Cs4Sn2Cl4IBr3 (Amm2)

This crystal was built from Cs2PbCl2Br2 (I4/mmm; itself a constructed crystal) by replacing 25% of the Br by I in an ordered pattern, then replacing Pb by Sn.

Structure relaxed by r2SCAN in the program VASP. Also run on that structure: the hybrid HSE06 (VASP). Relaxed separately: PBEsol (GPAW).

Computing times, on virtual CPUs of a shared Intel Xeon server
Method | k-points | One run
r2SCAN (VASP) | 3×3×3 | not given
PBEsol (GPAW) | 3×3×3 | 6.3 min on 2 CPUs
rSCAN (VASP) | 3×3×3 | not given
MGGAC (VASP) | 3×3×3 | not given
DD-RSH-CAM (VASP) | 2×2×2 | not given
HSE06 (VASP) | 2×2×2 | not given
One run is the wall time to compute the 14-atom cell from scratch, at fixed geometry with those k-points, plus any analysis of its bands, orbitals and charges, which differs between methods. One run of DD-RSH-CAM (VASP) leaves out the run for its permittivity. Semilocal runs correct the energies, forces and stresses of HSE06 (VASP) for a coarse k-mesh, and a single run's time leaves them out.

Spin-orbit coupling is left out of the properties listed below, though the crystal holds I. The formation energy's elemental references include the Br2 molecule and the I2 molecule. Optical values are for the mean permittivity over polarisations, from direct transitions, broadened by 0.1 eV or more, and lack excitons, local fields and phonons. They have a k-mesh of their own (4×4×4), which can leave them a few per cent off. For HSE06 they come from the transitions of r2SCAN, all moved by the difference between the direct gaps, which can jump by a few tenths of an eV where that gap changes its k-point or its bands. The onset of absorption is not the band gap. In tests on known crystals, it was typically 23% too low in PBEsol and 8% too low in r2SCAN, but 9% too high with the hybrid HSE06. In tests on transparent crystals, the index at 589 nm was typically 11% too high in PBEsol and 6% too high in r2SCAN, and 3 or 4% off with the hybrid HSE06. The HSE06 k-mesh is coarse, which can put its gap about 0.05 eV off. A review of the runs doubts the onset of strong absorption (10 per μm) and reflectance at 589 nm, as the k-mesh, or the interpolation on it, may be too coarse.

Property | r2SCAN | HSE06 | PBEsol
Band gap (eV) | 1.77 | 2.16 | 1.29
Formation energy (eV/atom) | −1.714 | n/a | −1.577
Volume per atom (Å³) | 40.85 | n/a | 39.21
Onset of strong absorption (10 per μm), in eV | 2.09 | 2.44 | 1.66
Reflectance at 589 nm (%) | 18.9 | 14.5 | 8.7

In r2SCAN the gap is direct; the valence edge is mainly Cl p and Sn s; the conduction edge is mainly Sn p. With 4×4×4 k-points in place of 3×3×3, r2SCAN gives a reflectance at 589 nm of 13.5%. The hybrid DD-RSH-CAM in the program VASP disagrees on the band gap, giving 2.81 eV.

At 0 K, PBEsol finds no imaginary vibration at the zone centre, though the machine-learned potential MACE-MPA-0 finds a vibration that is very soft or unstable.

Orthorhombic, Amm2 (No. 38), with a = 7.885 Å, b = 7.884 Å, c = 18.396 Å
Cl 8f (0.251, 0.249, 0.0015)
I 2a (0, 0, 0.8304)
Br 2b (1/2, 0, 0.3383), 2b (1/2, 0, 0.6614), 2a (0, 0, 0.1635)
Cs 2a (0, 0, 0.6278), 2b (1/2, 0, 0.1392), 2b (1/2, 0, 0.8633), 2a (0, 0, 0.3640)
Sn 2a (0, 0, 0.0050), 2b (1/2, 0, 0.5011)